Relaxed crystal structures

RbCuCoO2 (R3m), relaxed in r2SCAN+U:
{"group": "R3m", "cell": {"a": 3.406, "c": 21.168}, "sites": [["Rb", "3a", 0, 0, 0], ["Cu", "3a", 0, 0, 0.2167], ["Co", "3a", 0, 0, 0.4629], ["O", "3a", 0, 0, 0.5592], ["O", "3a", 0, 0, 0.7634]]}

RbCuCoO2 (Pbcn), relaxed in r2SCAN+U:
{"group": "Pbcn", "cell": {"a": 4.979, "b": 12.428, "c": 5.707}, "sites": [["Rb", "4c", 0, 0.2598, 0.25], ["Co", "4c", 0, 0.9954, 0.25], ["Cu", "4b", 0, 0.5, 0], ["O", "8d", 0.1964, 0.0827, 0.0036]]}

RbCuCoO2 (P-421m), relaxed in r2SCAN+U:
{"group": "P-42_1m", "cell": {"a": 5.037, "c": 6.625}, "sites": [["Rb", "2b", 0, 0, 0.5], ["Co", "2a", 0, 0, 0], ["Cu", "2c", 0, 0.5, 0.1613], ["O", "4e", 0.2527, 0.7527, 0.1556]]}

RbCuCoO2 (Fmmm), relaxed in r2SCAN+U:
{"group": "Fmmm", "cell": {"a": 11.07, "b": 11.941, "c": 5.317}, "sites": [["Rb", "8g", 0.3489, 0, 0], ["Co", "8f", 0.25, 0.25, 0.25], ["Cu", "8h", 0, 0.1669, 0], ["O", "16o", 0.1631, 0.157, 0]]}

RbCuO (Cmcm), no spin, relaxed in r2SCAN+U:
{"group": "Cmcm", "cell": {"a": 5.567, "b": 10.277, "c": 4.929}, "sites": [["Rb", "4c", 0, 0.694, 0.25], ["Cu", "4a", 0, 0, 0], ["O", "4c", 0, 0.1299, 0.25]]}

RbCuCoO2 (P21), relaxed in r2SCAN+U:
{"group": "P2_1", "cell": {"a": 5.633, "b": 5.074, "c": 53.749, "beta": 95.54}, "sites": [["Co", "2a", 0.0983, -0.045, 0.0148], ["Co", "2a", 0.4274, 0.4568, 0.0157], ["Co", "2a", 0.631, -0.0462, 0.0455], ["Co", "2a", 0.9588, 0.452, 0.0477], ["Co", "2a", 0.1607, -0.0464, 0.0768], ["Co", "2a", 0.4744, 0.4514, 0.0769], ["Co", "2a", 0.7449, -0.0069, 0.0996], ["Co", "2a", 0.99, 0.4476, 0.111], ["O", "2a", 0.0918, 0.3455, 0.0163], ["O", "2a", 0.4342, 0.8457, 0.015], ["O", "2a", 0.6194, 0.3449, 0.0464], ["O", "2a", 0.9661, 0.8428, 0.0458], ["O", "2a", 0.1399, 0.3452, 0.0794], ["O", "2a", 0.4941, 0.8426, 0.0767], ["O", "2a", 0.6542, 0.3288, 0.1074], ["O", "2a", 0.0292, 0.8285, 0.1072], ["O", "2a", 0.091, 0.3947, 0.1469], ["Cu", "2a", 0.0076, 0.1403, 0.1681], ["Cu", "2a", 0.0109, 0.6432, 0.1691], ["O", "2a", -0.0489, 0.8953, 0.1916], ["Rb", "2a", 0.4722, 0.7187, 0.1388], ["Rb", "2a", 0.4887, 0.9515, 0.2062], ["O", "2a", 0.512, 0.4339, 0.2397], ["Cu", "2a", 0.5335, 0.1847, 0.2641], ["Cu", "2a", 0.5333, 0.6845, 0.2639], ["O", "2a", 0.555, 0.9339, 0.2883], ["Rb", "2a", -0.0007, 0.4373, 0.2267], ["Rb", "2a", 0.0662, 0.9356, 0.3002], ["O", "2a", 0.0974, 0.4357, 0.3341], ["Cu", "2a", 0.1197, 0.1857, 0.3584], ["Cu", "2a", 0.1197, 0.6857, 0.3584], ["O", "2a", 0.142, 0.9357, 0.3827], ["Rb", "2a", 0.5864, 0.4365, 0.3222], ["Rb", "2a", 0.6531, 0.9358, 0.3946], ["O", "2a", 0.6842, 0.4357, 0.4285], ["Cu", "2a", 0.7066, 0.1857, 0.4528], ["Cu", "2a", 0.7066, 0.6857, 0.4528], ["O", "2a", 0.7289, 0.9357, 0.4771], ["Rb", "2a", 0.1732, 0.4358, 0.4165], ["Rb", "2a", 0.2399, 0.9358, 0.489]]}

RbCuCoO2 (P21), relaxed in r2SCAN+U:
{"group": "P2_1", "cell": {"a": 5.79, "b": 5.06, "c": 51.481, "beta": 91.76}, "sites": [["Co", "2a", 0.0902, -0.081, 0.0143], ["Co", "2a", 0.4168, 0.4195, 0.0165], ["Co", "2a", 0.601, -0.0809, 0.0462], ["Co", "2a", 0.9277, 0.4167, 0.0494], ["Co", "2a", 0.1108, -0.08, 0.0769], ["Co", "2a", 0.4269, 0.4178, 0.0799], ["Co", "2a", 0.6775, -0.0483, 0.1012], ["Co", "2a", 0.9223, 0.4178, 0.1142], ["O", "2a", 0.0884, 0.3102, 0.0173], ["O", "2a", 0.4178, 0.8123, 0.0149], ["O", "2a", 0.5946, 0.3127, 0.0482], ["O", "2a", 0.9274, 0.8074, 0.0457], ["O", "2a", 0.097, 0.3098, 0.0818], ["O", "2a", 0.4368, 0.8106, 0.0781], ["O", "2a", 0.5983, 0.2908, 0.1105], ["O", "2a", 0.9544, 0.7944, 0.1077], ["O", "2a", 1.0148, 0.3791, 0.1521], ["Cu", "2a", 0.8319, 0.1305, 0.1677], ["Cu", "2a", 0.8334, 0.6305, 0.1675], ["O", "2a", 0.6529, 0.8791, 0.1821], ["Rb", "2a", 0.3039, 0.9164, 0.1421], ["Rb", "2a", 0.3638, 0.4029, 0.1966], ["O", "2a", 0.4994, 0.3976, 0.2502], ["Cu", "2a", 0.3078, 0.1478, 0.2628], ["Cu", "2a", 0.3079, 0.6475, 0.2629], ["O", "2a", 0.1165, 0.8976, 0.2755], ["Rb", "2a", 0.775, 0.8994, 0.2345], ["Rb", "2a", 0.8415, 0.3986, 0.2919], ["O", "2a", 0.9779, 0.3986, 0.3455], ["Cu", "2a", 0.7844, 0.1486, 0.3578], ["Cu", "2a", 0.7844, 0.6486, 0.3578], ["O", "2a", 0.591, 0.8986, 0.37], ["Rb", "2a", 0.2501, 0.8987, 0.3289], ["Rb", "2a", 0.3188, 0.3987, 0.3868], ["O", "2a", 0.4552, 0.3985, 0.4404], ["Cu", "2a", 0.2614, 0.1485, 0.4526], ["Cu", "2a", 0.2614, 0.6485, 0.4526], ["O", "2a", 0.0677, 0.8985, 0.4648], ["Rb", "2a", 0.7269, 0.8986, 0.4236], ["Rb", "2a", 0.796, 0.3985, 0.4816]]}

RbCuCoO2 (P21), relaxed in r2SCAN+U:
{"group": "P2_1", "cell": {"a": 6.725, "b": 5.023, "c": 5.686, "beta": 92.02}, "sites": [["Rb", "2a", 0.2575, 0.69, 0.4901], ["Co", "2a", 0.1136, 0.2029, 0.0325], ["Cu", "2a", 0.502, 0.4574, 0.0004], ["O", "2a", 0.0196, 0.4352, -0.1879], ["O", "2a", 0.3819, 0.2086, 0.1825]]}

RbCuCoO2 (P21), relaxed in r2SCAN+U:
{"group": "P2_1", "cell": {"a": 5.863, "b": 5.079, "c": 25.181, "beta": 91.28}, "sites": [["Co", "2a", 0.0947, -0.0841, 0.0235], ["Co", "2a", 0.4042, 0.42, 0.0363], ["Co", "2a", 0.6601, -0.0483, 0.0756], ["Co", "2a", 0.8981, 0.4192, 0.1039], ["O", "2a", 0.0818, 0.3008, 0.0405], ["O", "2a", 0.4206, 0.8111, 0.0293], ["O", "2a", 0.5799, 0.2874, 0.0968], ["O", "2a", 0.9327, 0.7891, 0.0858], ["O", "2a", 0.9848, 0.3872, 0.1812], ["Cu", "2a", 0.7987, 0.1383, 0.2113], ["Cu", "2a", 0.8005, 0.6393, 0.2107], ["O", "2a", 0.6169, 0.887, 0.239], ["Rb", "2a", 0.2716, 0.9316, 0.1574], ["Rb", "2a", 0.3291, 0.4173, 0.269], ["O", "2a", 0.4569, 0.4102, 0.3788], ["Cu", "2a", 0.2653, 0.1604, 0.4037], ["Cu", "2a", 0.2654, 0.6602, 0.4037], ["O", "2a", 0.0741, 0.9102, 0.4286], ["Rb", "2a", 0.7329, 0.9125, 0.3465], ["Rb", "2a", 0.7984, 0.4117, 0.4621]]}

RbCuCoO2 (P2/c), relaxed in r2SCAN+U:
{"group": "P2/c", "cell": {"a": 6.238, "b": 4.792, "c": 5.642, "beta": 104.72}, "sites": [["Rb", "2e", 0, 0.2556, 0.25], ["Cu", "2b", 0.5, 0.5, 0], ["Co", "2f", 0.5, 0.9884, 0.25], ["O", "4g", 0.318, 0.1944, 0.9537]]}
